Relaxed crystal structures

Cs2AgNbS4 (Fddd), relaxed in r2SCAN:
{"group": "Fddd", "origin": 2, "cell": {"a": 5.97, "b": 14.31, "c": 24.884}, "sites": [["Cs", "16g", 0.125, 0.125, 0.4462], ["Ag", "8a", 0.125, 0.125, 0.125], ["Nb", "8b", 0.125, 0.125, 0.625], ["S", "32h", 0.0909, 0.2802, 0.9285]]}

K2AgVS4 (Fddd), relaxed in r2SCAN:
{"group": "Fddd", "origin": 2, "cell": {"a": 5.798, "b": 13.025, "c": 22.303}, "sites": [["K", "16g", 0.125, 0.125, 0.4437], ["Ag", "8a", 0.125, 0.125, 0.125], ["V", "8b", 0.125, 0.125, 0.625], ["S", "32h", 0.0778, 0.2748, 0.9322]]}

Cs2Ag2TiS4 (P42/mcm), relaxed in r2SCAN:
{"group": "P4_2/mcm", "cell": {"a": 6.058, "c": 13.796}, "sites": [["Cs", "4i", 0.2692, 0.2692, 0], ["Ag", "4e", 0, 0.5, 0.25], ["Ti", "2b", 0, 0, 0.25], ["S", "8o", 0.2143, 0.2143, 0.3496]]}

Cs2AgVS4 (Fddd), relaxed in r2SCAN:
{"group": "Fddd", "origin": 2, "cell": {"a": 5.847, "b": 14.142, "c": 24.488}, "sites": [["Cs", "16g", 0.125, 0.125, 0.4459], ["Ag", "8a", 0.125, 0.125, 0.125], ["V", "8b", 0.125, 0.125, 0.625], ["S", "32h", 0.0786, 0.2836, 0.9272]]}

Cs2AgTaS4 (Fddd), relaxed in r2SCAN:
{"group": "Fddd", "origin": 2, "cell": {"a": 5.993, "b": 14.298, "c": 24.888}, "sites": [["Cs", "16g", 0.125, 0.125, 0.4461], ["Ag", "8a", 0.125, 0.125, 0.125], ["Ta", "8b", 0.125, 0.125, 0.625], ["S", "32h", 0.0893, 0.2805, 0.9284]]}

BaTbAgS3 (C2/m), relaxed in r2SCAN:
{"group": "C2/m", "cell": {"a": 17.585, "b": 4.069, "c": 8.57, "beta": 102.99}, "sites": [["Ag", "4i", 0.0199, 0, 0.7103], ["Ba", "4i", 0.365, 0, 0.9294], ["Tb", "4i", 0.3364, 0, 0.4184], ["S", "2a", 0, 0, 0], ["S", "2d", 0, 0.5, 0.5], ["S", "4i", 0.1742, 0, 0.3684], ["S", "4i", 0.1764, 0, 0.8043]]}

CsAg2BiS3 (P21/c), relaxed in r2SCAN:
{"group": "P2_1/c", "cell": {"a": 13.471, "b": 8.198, "c": 6.962, "beta": 99.53}, "sites": [["Cs", "4e", 0.1767, 0.1182, 0.3186], ["Ag", "4e", 0.0889, 0.7468, 0.5308], ["Ag", "4e", 0.2665, 0.6446, 0.3516], ["Bi", "4e", 0.497, 0.1314, 0.7554], ["S", "4e", 0.0896, 0.5496, 0.2773], ["S", "4e", 0.378, 0.6412, 0.0488], ["S", "4e", 0.3804, 0.125, 0.0455]]}

Ag2CdSnS4 (I-42m), relaxed in r2SCAN:
{"group": "I-42m", "cell": {"a": 5.737, "c": 11.943}, "sites": [["Ag", "4d", 0, 0.5, 0.25], ["Cd", "2a", 0, 0, 0], ["Sn", "2b", 0, 0, 0.5], ["S", "8i", 0.2605, 0.2605, 0.121]]}
